Relaxed structures from a DFT study of F at the coincidence interface of Mo(110) with N-terminated TiN(111)

They can include metastable forms and reference structures, such as a clean host or a free molecule. Learned potentials proposed many of the starting structures, and made any amorphous part.

A slab (Mo83N52Ti39), relaxed in r2SCAN with the first 40 atoms held:
174
Lattice="7.2762 2.5725 0 -1.819 12.8626 0 0 0 32.88" pbc="T T F"
Ti 1.447 0.794 12.41
Ti 2.827 3.326 12.444
Ti 5.783 3.336 12.438
Ti 1.125 11.125 12.406
Ti 4.052 11.103 12.439
Ti 2.544 13.684 12.387
Ti 5.472 13.695 12.376
Ti -0.108 3.313 12.483
Ti 4.223 5.902 12.506
Ti -0.28 8.522 12.495
Ti 5.615 8.504 12.55
Ti 1.272 5.947 12.568
Ti 2.655 8.497 12.605
N 1.364 2.379 13.618
N 4.292 2.438 13.577
N 1.12 12.862 13.637
N 5.439 15.36 13.578
N 2.763 4.922 13.72
N 5.657 4.893 13.733
N -0.326 10.363 13.742
N 4.077 12.933 13.737
N -0.099 4.889 13.768
N 4.308 7.502 13.803
N 2.532 10.395 13.789
N 5.403 10.395 13.829
N 1.118 7.726 13.937
Mo 1.327 3.854 15.044
Mo 4.039 3.883 15.068
Mo 5.771 6.43 15.09
Mo 2.882 6.502 15.072
Mo 1.113 11.383 15.127
Mo 5.624 13.909 15.115
Mo 2.06 1.147 15.241
Mo 6.667 3.719 15.226
Mo -0.511 8.806 15.199
Mo 3.935 11.397 15.161
Mo 2.918 13.994 15.183
Mo 0.17 6.25 15.302
Mo 4.79 8.903 15.285
Mo 2.164 9.014 15.379
N 1.363 2.516 6.519
N 4.303 2.508 6.507
N 5.698 5.094 6.538
N -0.303 10.194 6.533
N 1.09 12.778 6.503
N 4.032 12.771 6.515
N 5.425 15.36 6.5
N -0.176 5.085 6.577
N 2.76 5.092 6.558
N 1.23 7.635 6.587
N 4.164 7.645 6.587
N 2.635 10.193 6.555
N 5.572 10.198 6.574
Ti -0.105 1.63 7.283
Ti 2.834 1.625 7.273
Ti 1.299 4.21 7.331
Ti 4.235 4.208 7.304
Ti -0.384 11.911 7.28
Ti 2.557 11.912 7.297
Ti 5.498 11.915 7.321
Ti 3.952 14.485 7.273
Ti -0.235 6.782 7.385
Ti 2.702 6.784 7.379
Ti 5.639 6.787 7.36
Ti 1.163 9.346 7.35
Ti 4.104 9.35 7.372
N 1.431 0.797 8.808
N 2.82 3.378 8.849
N 5.766 3.375 8.823
N 1.159 11.055 8.845
N 2.554 13.647 8.806
N 5.497 13.635 8.82
N -0.118 3.372 8.877
N 1.287 5.933 8.917
N 4.218 5.938 8.901
N -0.246 8.485 8.899
N 2.691 8.492 8.92
N 5.625 8.498 8.921
N 4.093 11.053 8.874
Ti 1.372 2.464 9.946
Ti 5.439 15.339 9.949
Ti 4.321 2.475 9.951
Ti 5.705 5.049 9.968
Ti 2.761 5.056 10.002
Ti -0.304 10.201 9.984
Ti 2.642 10.196 10.018
Ti 5.59 10.205 10.05
Ti 1.106 12.769 9.954
Ti 4.034 12.773 9.964
Ti -0.167 5.067 10.06
Ti 1.248 7.635 10.095
Ti 4.177 7.643 10.088
N -0.066 1.634 11.197
N 2.874 1.64 11.173
N 4.272 4.204 11.227
N -0.345 11.934 11.176
N 2.589 11.936 11.207
N 5.525 11.936 11.243
N 3.993 14.505 11.169
N 1.329 4.203 11.272
N -0.211 6.778 11.333
N 2.729 6.773 11.337
N 5.67 6.769 11.3
N 1.194 9.359 11.295
N 4.12 9.353 11.33
Mo 2.981 2.508 17.341
Mo 5.73 2.489 17.342
Mo 0.259 2.511 17.376
Mo 2.101 5.073 17.386
Mo 4.808 5.092 17.379
Mo -0.623 12.753 17.376
Mo 2.092 12.761 17.409
Mo 4.813 12.761 17.418
Mo -0.646 5.047 17.471
Mo 1.179 7.624 17.494
Mo 3.909 7.619 17.48
Mo 0.25 10.207 17.452
Mo 2.996 10.228 17.518
Mo 5.719 10.215 17.492
Mo 2.083 1.205 19.62
Mo 1.196 3.765 19.641
Mo 3.924 3.769 19.626
Mo 6.642 3.775 19.614
Mo 2.976 14.068 19.639
Mo 0.276 6.335 19.678
Mo 3.007 6.336 19.666
Mo 5.737 6.334 19.652
Mo -0.659 8.918 19.673
Mo 2.073 8.923 19.694
Mo 4.815 8.915 19.698
Mo -1.578 11.499 19.654
Mo 1.148 11.501 19.668
Mo 3.884 11.503 19.674
Mo 0.271 2.48 21.868
Mo 2.993 2.488 21.874
Mo 5.712 2.485 21.889
Mo 4.823 5.05 21.873
Mo -0.634 5.052 21.882
Mo 2.097 5.05 21.874
Mo 1.177 7.631 21.894
Mo 3.908 7.628 21.886
Mo 0.264 10.224 21.902
Mo 2.989 10.211 21.895
Mo 5.723 10.212 21.89
Mo -0.656 12.787 21.878
Mo 2.074 12.792 21.885
Mo 4.804 12.787 21.883
Mo 2.107 1.188 24.124
Mo 1.174 3.766 24.109
Mo 3.9 3.771 24.127
Mo 6.63 3.77 24.113
Mo 0.277 6.338 24.129
Mo 2.999 6.342 24.126
Mo 5.722 6.348 24.125
Mo -0.648 8.924 24.123
Mo 2.085 8.919 24.136
Mo 4.819 8.921 24.117
Mo -1.557 11.496 24.123
Mo 1.168 11.499 24.134
Mo 3.872 11.512 24.133
Mo 2.992 14.062 24.125
Mo 0.303 2.5 26.237
Mo 2.978 2.546 26.218
Mo 5.783 2.522 26.206
Mo -0.637 5.058 26.242
Mo 4.842 5.074 26.245
Mo 1.156 7.622 26.245
Mo 3.012 10.15 26.224
Mo 0.2 10.176 26.211
Mo 5.688 10.198 26.237
Mo -0.684 12.781 26.21
Mo 4.842 12.77 26.215
Mo 2.123 5.04 26.253
Mo 3.879 7.653 26.253

A slab (FMo82N52Ti39), relaxed in r2SCAN with the first 40 atoms held:
174
Lattice="7.2762 2.5725 0 -1.819 12.8626 0 0 0 32.88" pbc="T T F"
Ti 1.447 0.794 12.41
Ti 2.827 3.326 12.444
Ti 5.783 3.336 12.438
Ti 1.125 11.125 12.406
Ti 4.052 11.103 12.439
Ti 2.544 13.684 12.387
Ti 5.472 13.695 12.376
Ti -0.108 3.313 12.483
Ti 4.223 5.902 12.506
Ti -0.28 8.522 12.495
Ti 5.615 8.504 12.55
Ti 1.272 5.947 12.568
Ti 2.655 8.497 12.605
N 1.364 2.379 13.618
N 4.292 2.438 13.577
N 1.12 12.862 13.637
N 5.439 15.36 13.578
N 2.763 4.922 13.72
N 5.657 4.893 13.733
N -0.326 10.363 13.742
N 4.077 12.933 13.737
N -0.099 4.889 13.768
N 4.308 7.502 13.803
N 2.532 10.395 13.789
N 5.403 10.395 13.829
N 1.118 7.726 13.937
Mo 1.327 3.854 15.044
Mo 4.039 3.883 15.068
Mo 5.771 6.43 15.09
Mo 2.882 6.502 15.072
Mo 1.113 11.383 15.127
Mo 5.624 13.909 15.115
Mo 2.06 1.147 15.241
Mo 6.667 3.719 15.226
Mo -0.511 8.806 15.199
Mo 3.935 11.397 15.161
Mo 2.918 13.994 15.183
Mo 0.17 6.25 15.302
Mo 4.79 8.903 15.285
Mo 2.164 9.014 15.379
N 1.363 2.517 6.519
N 4.303 2.508 6.506
N 5.698 5.094 6.538
N -0.303 10.194 6.532
N 1.09 12.778 6.502
N 4.032 12.771 6.515
N 5.425 15.36 6.5
N -0.176 5.085 6.577
N 2.76 5.092 6.558
N 1.231 7.635 6.587
N 4.165 7.645 6.587
N 2.636 10.193 6.555
N 5.572 10.198 6.574
Ti -0.105 1.63 7.282
Ti 2.834 1.625 7.273
Ti 1.299 4.21 7.33
Ti 4.235 4.208 7.303
Ti 1.163 9.346 7.35
Ti -0.384 11.911 7.28
Ti 2.557 11.912 7.297
Ti 5.499 11.915 7.321
Ti 3.953 14.485 7.273
Ti -0.235 6.782 7.384
Ti 2.702 6.784 7.378
Ti 5.639 6.787 7.359
Ti 4.104 9.35 7.372
N 1.432 0.797 8.807
N 2.82 3.378 8.849
N 5.766 3.375 8.822
N 1.159 11.055 8.845
N 2.554 13.647 8.806
N 5.497 13.635 8.82
N -0.118 3.372 8.876
N 1.287 5.933 8.916
N 4.218 5.938 8.901
N -0.246 8.485 8.899
N 2.691 8.492 8.92
N 5.625 8.498 8.921
N 4.093 11.053 8.873
Ti 1.372 2.464 9.945
Ti 5.439 15.339 9.949
Ti 4.321 2.475 9.951
Ti 5.705 5.049 9.968
Ti 2.761 5.056 10.002
Ti -0.303 10.201 9.984
Ti 2.642 10.196 10.017
Ti 5.59 10.205 10.05
Ti 1.106 12.769 9.954
Ti 4.034 12.773 9.964
Ti -0.167 5.067 10.06
Ti 1.248 7.635 10.095
Ti 4.177 7.643 10.088
N -0.066 1.634 11.196
N 2.874 1.64 11.173
N 4.273 4.204 11.226
N -0.345 11.935 11.176
N 2.589 11.936 11.207
N 5.526 11.936 11.242
N 3.993 14.505 11.169
N 1.329 4.203 11.272
N -0.211 6.778 11.333
N 2.729 6.773 11.337
N 5.67 6.769 11.3
N 1.194 9.359 11.295
N 4.12 9.353 11.329
Mo 2.982 2.504 17.342
Mo 5.73 2.489 17.344
Mo 0.26 2.509 17.381
Mo 2.101 5.07 17.388
Mo 4.81 5.089 17.38
Mo -0.625 12.756 17.376
Mo 2.09 12.762 17.41
Mo 4.812 12.763 17.42
Mo -0.645 5.046 17.467
Mo 1.18 7.621 17.493
Mo 3.912 7.616 17.479
Mo 0.251 10.211 17.454
Mo 2.996 10.228 17.514
Mo 5.717 10.217 17.49
Mo 2.083 1.206 19.634
Mo 1.198 3.765 19.634
Mo 3.926 3.764 19.626
Mo 6.645 3.77 19.627
Mo 2.975 14.071 19.646
Mo 0.274 6.335 19.671
Mo 3.01 6.331 19.662
Mo 5.743 6.327 19.657
Mo -0.656 8.918 19.666
Mo 2.077 8.924 19.686
Mo 4.816 8.912 19.692
Mo -1.581 11.502 19.655
Mo 1.145 11.503 19.667
Mo 3.882 11.51 19.677
Mo 0.264 2.467 21.889
Mo 2.978 2.495 21.874
Mo 5.708 2.479 21.906
Mo -0.634 5.048 21.876
Mo 2.096 5.043 21.864
Mo 4.822 5.039 21.874
Mo 1.184 7.629 21.875
Mo 3.912 7.628 21.872
Mo 0.269 10.227 21.889
Mo 2.994 10.217 21.891
Mo 5.726 10.214 21.879
Mo -0.652 12.787 21.899
Mo 2.084 12.808 21.902
Mo 4.817 12.783 21.867
Mo 1.148 3.762 24.111
Mo 3.921 3.757 24.131
Mo 0.269 6.345 24.111
Mo 2.993 6.336 24.097
Mo 5.713 6.343 24.115
Mo -0.619 8.92 24.081
Mo 2.101 8.917 24.123
Mo 4.823 8.921 24.106
Mo -1.577 11.505 24.134
Mo 1.18 11.506 24.141
Mo 3.887 11.516 24.132
Mo 2.985 14.065 24.079
Mo 2.111 1.175 24.154
Mo 6.648 3.756 24.184
Mo 0.23 2.574 26.235
Mo -0.64 5.059 26.231
Mo 2.121 5.058 26.242
Mo 4.787 5.087 26.2
Mo 1.161 7.626 26.224
Mo 0.239 10.189 26.207
Mo 3.027 10.153 26.198
Mo 5.691 10.235 26.243
Mo -0.54 12.689 26.168
Mo 4.979 12.683 26.195
Mo 2.886 2.695 26.258
Mo 3.899 7.637 26.251
F 1.477 1.422 27.642

A slab (FMo83N52Ti39), relaxed in r2SCAN with the first 40 atoms held:
175
Lattice="7.2762 2.5725 0 -1.819 12.8626 0 0 0 32.88" pbc="T T F"
Ti 1.447 0.794 12.41
Ti 2.827 3.326 12.444
Ti 5.783 3.336 12.438
Ti 1.125 11.125 12.406
Ti 4.052 11.103 12.439
Ti 2.544 13.684 12.387
Ti 5.472 13.695 12.376
Ti -0.108 3.313 12.483
Ti 4.223 5.902 12.506
Ti -0.28 8.522 12.495
Ti 5.615 8.504 12.55
Ti 1.272 5.947 12.568
Ti 2.655 8.497 12.605
N 1.364 2.379 13.618
N 4.292 2.438 13.577
N 1.12 12.862 13.637
N 5.439 15.36 13.578
N 2.763 4.922 13.72
N 5.657 4.893 13.733
N -0.326 10.363 13.742
N 4.077 12.933 13.737
N -0.099 4.889 13.768
N 4.308 7.502 13.803
N 2.532 10.395 13.789
N 5.403 10.395 13.829
N 1.118 7.726 13.937
Mo 1.327 3.854 15.044
Mo 4.039 3.883 15.068
Mo 5.771 6.43 15.09
Mo 2.882 6.502 15.072
Mo 1.113 11.383 15.127
Mo 5.624 13.909 15.115
Mo 2.06 1.147 15.241
Mo 6.667 3.719 15.226
Mo -0.511 8.806 15.199
Mo 3.935 11.397 15.161
Mo 2.918 13.994 15.183
Mo 0.17 6.25 15.302
Mo 4.79 8.903 15.285
Mo 2.164 9.014 15.379
N 1.363 2.517 6.519
N 4.303 2.509 6.507
N 5.698 5.095 6.538
N -0.303 10.194 6.533
N 1.09 12.778 6.503
N 4.032 12.771 6.515
N 5.425 15.36 6.5
N -0.176 5.085 6.577
N 2.76 5.092 6.558
N 1.23 7.635 6.587
N 4.164 7.645 6.587
N 2.636 10.193 6.555
N 5.572 10.198 6.574
Ti -0.105 1.63 7.283
Ti 2.834 1.625 7.273
Ti 1.299 4.21 7.331
Ti 4.235 4.208 7.304
Ti 1.163 9.346 7.35
Ti -0.384 11.912 7.28
Ti 2.557 11.912 7.297
Ti 5.498 11.915 7.321
Ti 3.952 14.485 7.273
Ti -0.235 6.782 7.384
Ti 2.702 6.784 7.379
Ti 5.639 6.787 7.36
Ti 4.104 9.35 7.372
N 1.431 0.797 8.807
N 2.82 3.378 8.849
N 5.766 3.375 8.823
N 1.159 11.055 8.845
N 2.553 13.647 8.806
N 5.497 13.635 8.82
N -0.118 3.372 8.877
N 1.287 5.933 8.917
N 4.218 5.938 8.901
N -0.245 8.485 8.899
N 2.691 8.492 8.92
N 5.624 8.498 8.921
N 4.093 11.053 8.873
Ti 1.372 2.464 9.946
Ti 5.439 15.34 9.949
Ti 4.321 2.475 9.951
Ti 5.705 5.05 9.968
Ti 2.761 5.056 10.002
Ti -0.304 10.202 9.984
Ti 2.642 10.197 10.017
Ti 5.59 10.205 10.049
Ti 1.106 12.769 9.954
Ti 4.034 12.773 9.964
Ti -0.167 5.067 10.06
Ti 1.248 7.635 10.094
Ti 4.176 7.643 10.089
N -0.066 1.634 11.197
N 2.874 1.641 11.174
N 4.273 4.204 11.227
N -0.345 11.934 11.176
N 2.589 11.936 11.207
N 5.525 11.936 11.242
N 3.993 14.505 11.169
N 1.328 4.203 11.272
N -0.211 6.778 11.333
N 2.728 6.773 11.337
N 5.67 6.769 11.3
N 1.194 9.359 11.295
N 4.12 9.353 11.33
Mo 2.983 2.507 17.34
Mo 5.73 2.488 17.343
Mo 0.259 2.509 17.377
Mo 2.1 5.071 17.387
Mo 4.809 5.091 17.378
Mo -0.623 12.753 17.377
Mo 2.092 12.76 17.41
Mo 4.813 12.762 17.419
Mo -0.646 5.047 17.469
Mo 1.178 7.624 17.492
Mo 3.909 7.617 17.481
Mo 0.25 10.208 17.453
Mo 2.997 10.229 17.517
Mo 5.719 10.215 17.492
Mo 2.084 1.205 19.624
Mo 1.2 3.765 19.637
Mo 3.925 3.765 19.627
Mo 6.644 3.775 19.616
Mo 2.976 14.068 19.642
Mo 0.276 6.334 19.676
Mo 3.008 6.337 19.662
Mo 5.738 6.332 19.652
Mo -0.658 8.919 19.673
Mo 2.073 8.925 19.694
Mo 4.814 8.917 19.695
Mo -1.579 11.5 19.656
Mo 1.148 11.503 19.669
Mo 3.884 11.505 19.675
Mo 0.267 2.474 21.871
Mo 2.994 2.484 21.882
Mo 5.712 2.481 21.895
Mo 2.096 5.046 21.872
Mo -0.635 5.054 21.873
Mo 4.82 5.05 21.866
Mo 1.178 7.632 21.888
Mo 3.907 7.626 21.882
Mo 0.263 10.227 21.904
Mo 2.988 10.213 21.896
Mo 5.722 10.212 21.886
Mo -0.652 12.785 21.88
Mo 2.072 12.788 21.89
Mo 4.807 12.787 21.887
Mo 2.114 1.197 24.145
Mo 1.17 3.767 24.096
Mo 3.912 3.764 24.138
Mo 6.649 3.778 24.095
Mo 0.273 6.335 24.121
Mo 2.992 6.338 24.114
Mo 5.72 6.344 24.12
Mo -0.641 8.926 24.117
Mo 2.086 8.918 24.13
Mo 4.819 8.917 24.111
Mo -1.558 11.512 24.139
Mo 1.169 11.503 24.145
Mo 3.878 11.51 24.136
Mo 3.01 14.079 24.136
Mo 0.302 2.484 26.236
Mo -0.64 5.046 26.236
Mo 2.115 5.029 26.242
Mo 4.832 5.093 26.207
Mo 1.155 7.615 26.239
Mo 3.875 7.653 26.249
Mo 3.016 10.144 26.215
Mo 0.201 10.155 26.213
Mo 5.695 10.18 26.244
Mo 4.896 12.696 26.225
Mo -0.739 12.795 26.232
Mo 5.777 2.473 26.289
Mo 2.943 2.56 26.274
F 4.309 1.834 27.674

A slab (FMo83N52Ti39), relaxed in r2SCAN with the first 40 atoms held:
175
Lattice="7.2762 2.5725 0 -1.819 12.8626 0 0 0 32.88" pbc="T T F"
Ti 1.447 0.794 12.41
Ti 2.827 3.326 12.444
Ti 5.783 3.336 12.438
Ti 1.125 11.125 12.406
Ti 4.052 11.103 12.439
Ti 2.544 13.684 12.387
Ti 5.472 13.695 12.376
Ti -0.108 3.313 12.483
Ti 4.223 5.902 12.506
Ti -0.28 8.522 12.495
Ti 5.615 8.504 12.55
Ti 1.272 5.947 12.568
Ti 2.655 8.497 12.605
N 1.364 2.379 13.618
N 4.292 2.438 13.577
N 1.12 12.862 13.637
N 5.439 15.36 13.578
N 2.763 4.922 13.72
N 5.657 4.893 13.733
N -0.326 10.363 13.742
N 4.077 12.933 13.737
N -0.099 4.889 13.768
N 4.308 7.502 13.803
N 2.532 10.395 13.789
N 5.403 10.395 13.829
N 1.118 7.726 13.937
Mo 1.327 3.854 15.044
Mo 4.039 3.883 15.068
Mo 5.771 6.43 15.09
Mo 2.882 6.502 15.072
Mo 1.113 11.383 15.127
Mo 5.624 13.909 15.115
Mo 2.06 1.147 15.241
Mo 6.667 3.719 15.226
Mo -0.511 8.806 15.199
Mo 3.935 11.397 15.161
Mo 2.918 13.994 15.183
Mo 0.17 6.25 15.302
Mo 4.79 8.903 15.285
Mo 2.164 9.014 15.379
F 2.797 1.626 3.84
Ti 2.811 1.626 5.604
N 1.339 2.518 6.388
N 4.306 2.5 6.359
N 1.079 12.761 6.374
N 4.024 12.782 6.519
N 5.405 15.353 6.505
N -0.163 5.066 6.59
N 2.769 5.082 6.562
N 5.694 5.063 6.56
N 1.238 7.638 6.597
N 4.168 7.645 6.599
N -0.308 10.22 6.553
N 2.633 10.217 6.564
N 5.58 10.21 6.587
Ti -0.059 1.623 7.265
Ti 4.216 4.139 7.272
Ti 1.324 4.157 7.298
Ti 5.502 11.931 7.337
Ti -0.371 11.971 7.268
Ti 2.517 11.959 7.267
Ti 3.88 14.489 7.251
Ti -0.227 6.771 7.386
Ti 2.707 6.783 7.387
Ti 5.642 6.764 7.364
Ti 1.161 9.36 7.354
Ti 4.104 9.362 7.372
N 5.734 3.353 8.802
N 1.159 11.076 8.825
N 5.498 13.623 8.837
N 1.378 0.768 8.851
N -0.105 3.352 8.854
N 2.812 3.435 8.902
N 1.287 5.944 8.927
N 4.221 5.948 8.914
N -0.24 8.489 8.902
N 2.694 8.496 8.92
N 5.632 8.496 8.925
N 4.106 11.044 8.884
N 2.604 13.609 8.852
Ti 1.386 2.426 9.87
Ti 4.291 2.447 9.883
Ti 1.099 12.784 9.898
Ti 5.423 15.31 9.948
Ti 5.698 5.034 9.963
Ti 2.757 5.059 9.999
Ti -0.3 10.207 9.992
Ti 2.651 10.198 10.022
Ti 4.042 12.753 9.968
Ti -0.159 5.063 10.06
Ti 1.248 7.642 10.091
Ti 4.186 7.643 10.086
Ti 5.598 10.203 10.052
N -0.066 1.634 11.189
N 2.869 1.637 11.158
N 4.275 4.201 11.227
N -0.341 11.937 11.173
N 2.582 11.937 11.207
N 3.981 14.508 11.172
N 1.326 4.204 11.276
N -0.206 6.774 11.334
N 2.73 6.78 11.345
N 5.673 6.764 11.296
N 1.198 9.361 11.295
N 4.122 9.353 11.331
N 5.531 11.932 11.25
Mo 2.982 2.506 17.339
Mo 5.728 2.489 17.34
Mo 0.259 2.511 17.376
Mo 2.1 5.072 17.388
Mo 4.809 5.089 17.385
Mo -0.624 12.755 17.373
Mo 2.093 12.762 17.407
Mo 4.814 12.761 17.416
Mo -0.645 5.047 17.469
Mo 1.176 7.621 17.493
Mo 3.909 7.617 17.484
Mo 0.253 10.206 17.452
Mo 2.998 10.228 17.518
Mo 5.718 10.213 17.491
Mo 2.082 1.204 19.627
Mo 1.2 3.769 19.638
Mo 3.922 3.772 19.626
Mo 6.641 3.774 19.619
Mo 2.976 14.067 19.645
Mo 0.274 6.335 19.681
Mo 3.007 6.338 19.664
Mo 5.739 6.334 19.656
Mo -0.66 8.913 19.676
Mo 2.078 8.918 19.693
Mo 4.815 8.909 19.696
Mo -1.581 11.499 19.651
Mo 1.144 11.496 19.662
Mo 3.882 11.499 19.678
Mo 0.26 2.48 21.862
Mo 2.982 2.485 21.877
Mo 5.708 2.479 21.882
Mo 2.091 5.043 21.887
Mo -0.638 5.052 21.889
Mo 4.813 5.052 21.865
Mo 1.18 7.625 21.895
Mo 3.908 7.625 21.897
Mo 0.266 10.215 21.882
Mo 2.993 10.205 21.888
Mo 5.722 10.213 21.902
Mo -0.653 12.784 21.865
Mo 2.084 12.801 21.882
Mo 4.814 12.787 21.886
Mo 2.103 1.181 24.103
Mo 1.191 3.773 24.11
Mo 3.937 3.758 24.126
Mo 6.639 3.785 24.051
Mo 0.268 6.341 24.138
Mo 3.003 6.342 24.139
Mo 5.744 6.341 24.149
Mo -0.662 8.912 24.115
Mo 4.808 8.911 24.143
Mo -1.579 11.518 24.12
Mo 1.158 11.48 24.061
Mo 3.864 11.506 24.133
Mo 2.991 14.064 24.146
Mo 2.065 8.915 24.155
Mo 0.356 2.43 26.23
Mo 3.066 2.569 26.188
Mo 4.877 5.046 26.21
Mo 2.112 5.059 26.234
Mo 2.929 10.211 26.214
Mo 5.694 10.196 26.235
Mo 0.168 10.25 26.234
Mo 4.742 12.68 26.199
Mo -0.634 5.044 26.259
Mo 1.169 7.637 26.257
Mo 3.907 7.626 26.257
Mo 0.597 12.751 26.401
Mo 5.363 15.373 26.405

A slab (Mo83N52Ti39), relaxed in r2SCAN with the first 40 atoms held:
174
Lattice="7.2762 2.5725 0 -1.819 12.8626 0 0 0 32.88" pbc="T T F"
Ti 1.447 0.794 12.41
Ti 2.827 3.326 12.444
Ti 5.783 3.336 12.438
Ti 1.125 11.125 12.406
Ti 4.052 11.103 12.439
Ti 2.544 13.684 12.387
Ti 5.472 13.695 12.376
Ti -0.108 3.313 12.483
Ti 4.223 5.902 12.506
Ti -0.28 8.522 12.495
Ti 5.615 8.504 12.55
Ti 1.272 5.947 12.568
Ti 2.655 8.497 12.605
N 1.364 2.379 13.618
N 4.292 2.438 13.577
N 1.12 12.862 13.637
N 5.439 15.36 13.578
N 2.763 4.922 13.72
N 5.657 4.893 13.733
N -0.326 10.363 13.742
N 4.077 12.933 13.737
N -0.099 4.889 13.768
N 4.308 7.502 13.803
N 2.532 10.395 13.789
N 5.403 10.395 13.829
N 1.118 7.726 13.937
Mo 1.327 3.854 15.044
Mo 4.039 3.883 15.068
Mo 5.771 6.43 15.09
Mo 2.882 6.502 15.072
Mo 1.113 11.383 15.127
Mo 5.624 13.909 15.115
Mo 2.06 1.147 15.241
Mo 6.667 3.719 15.226
Mo -0.511 8.806 15.199
Mo 3.935 11.397 15.161
Mo 2.918 13.994 15.183
Mo 0.17 6.25 15.302
Mo 4.79 8.903 15.285
Mo 2.164 9.014 15.379
Ti 2.816 1.627 5.733
N 1.353 2.501 6.396
N 4.292 2.493 6.367
N 1.079 12.783 6.384
N 4.028 12.779 6.526
N 5.393 15.344 6.514
N -0.15 5.06 6.591
N 2.77 5.082 6.566
N 5.694 5.051 6.564
N 1.241 7.643 6.595
N 4.176 7.643 6.598
N -0.308 10.234 6.554
N 2.639 10.226 6.565
N 5.585 10.209 6.586
Ti -0.083 1.607 7.306
Ti 1.323 4.177 7.332
Ti 4.211 4.161 7.313
Ti 2.536 11.942 7.304
Ti -0.39 11.957 7.307
Ti 3.892 14.466 7.297
Ti -0.222 6.775 7.397
Ti 2.71 6.793 7.401
Ti 5.645 6.767 7.378
Ti 1.164 9.361 7.364
Ti 4.111 9.359 7.384
Ti 5.51 11.922 7.355
N 1.376 0.77 8.849
N -0.103 3.35 8.847
N 5.739 3.354 8.795
N 1.157 11.079 8.819
N 2.607 13.611 8.85
N 5.497 13.631 8.822
N 2.813 3.438 8.898
N 1.288 5.94 8.912
N 4.223 5.943 8.9
N -0.241 8.492 8.889
N 2.693 8.497 8.909
N 5.632 8.495 8.912
N 4.102 11.05 8.87
Ti 1.39 2.432 9.887
Ti 4.295 2.458 9.906
Ti 1.101 12.794 9.913
Ti 5.701 5.044 9.986
Ti 2.758 5.064 10.015
Ti -0.3 10.21 10.001
Ti 2.649 10.2 10.029
Ti 4.043 12.761 9.982
Ti 5.424 15.322 9.97
Ti -0.161 5.065 10.07
Ti 1.245 7.64 10.096
Ti 4.184 7.644 10.093
Ti 5.595 10.203 10.059
N -0.064 1.636 11.193
N 2.869 1.638 11.162
N 4.274 4.201 11.229
N -0.339 11.937 11.177
N 2.583 11.937 11.208
N 3.981 14.507 11.177
N 1.326 4.204 11.276
N -0.208 6.776 11.333
N 2.729 6.781 11.343
N 5.672 6.766 11.297
N 1.197 9.361 11.295
N 4.12 9.354 11.33
N 5.532 11.932 11.251
Mo 2.982 2.506 17.338
Mo 5.728 2.489 17.34
Mo 0.259 2.511 17.375
Mo 2.1 5.073 17.388
Mo 4.808 5.09 17.384
Mo -0.624 12.755 17.373
Mo 2.094 12.762 17.407
Mo 4.815 12.761 17.416
Mo -0.645 5.048 17.469
Mo 1.177 7.622 17.493
Mo 3.909 7.618 17.483
Mo 0.254 10.207 17.453
Mo 2.999 10.228 17.519
Mo 5.718 10.214 17.492
Mo 2.083 1.206 19.626
Mo 1.2 3.771 19.638
Mo 3.922 3.774 19.625
Mo 6.642 3.776 19.619
Mo 2.977 14.069 19.646
Mo 0.275 6.337 19.682
Mo 3.008 6.34 19.664
Mo 5.74 6.336 19.655
Mo -0.659 8.915 19.677
Mo 2.079 8.92 19.694
Mo 4.817 8.911 19.697
Mo -1.58 11.501 19.651
Mo 1.145 11.498 19.662
Mo 3.882 11.501 19.678
Mo 0.261 2.484 21.861
Mo 2.983 2.488 21.876
Mo 5.709 2.482 21.882
Mo 2.093 5.046 21.887
Mo -0.637 5.055 21.89
Mo 4.814 5.055 21.865
Mo 1.181 7.629 21.895
Mo 3.909 7.628 21.897
Mo 0.267 10.218 21.882
Mo 2.995 10.208 21.888
Mo 5.723 10.217 21.902
Mo -0.652 12.787 21.864
Mo 2.085 12.804 21.882
Mo 4.815 12.791 21.885
Mo 6.64 3.79 24.05
Mo 2.105 1.187 24.102
Mo 1.192 3.778 24.11
Mo 3.938 3.763 24.126
Mo 0.269 6.346 24.138
Mo 3.004 6.346 24.139
Mo 5.745 6.346 24.149
Mo -0.66 8.917 24.116
Mo 4.809 8.916 24.144
Mo -1.578 11.525 24.119
Mo 1.159 11.486 24.061
Mo 3.866 11.511 24.133
Mo 2.992 14.069 24.147
Mo 2.066 8.921 24.155
Mo 0.357 2.434 26.229
Mo 3.067 2.572 26.187
Mo 2.113 5.065 26.234
Mo 4.877 5.053 26.211
Mo 2.929 10.219 26.215
Mo 5.695 10.201 26.234
Mo 0.168 10.255 26.236
Mo 4.74 12.687 26.2
Mo -0.632 5.05 26.26
Mo 1.17 7.643 26.257
Mo 3.909 7.632 26.258
Mo 0.596 12.755 26.399
Mo 5.358 15.376 26.404
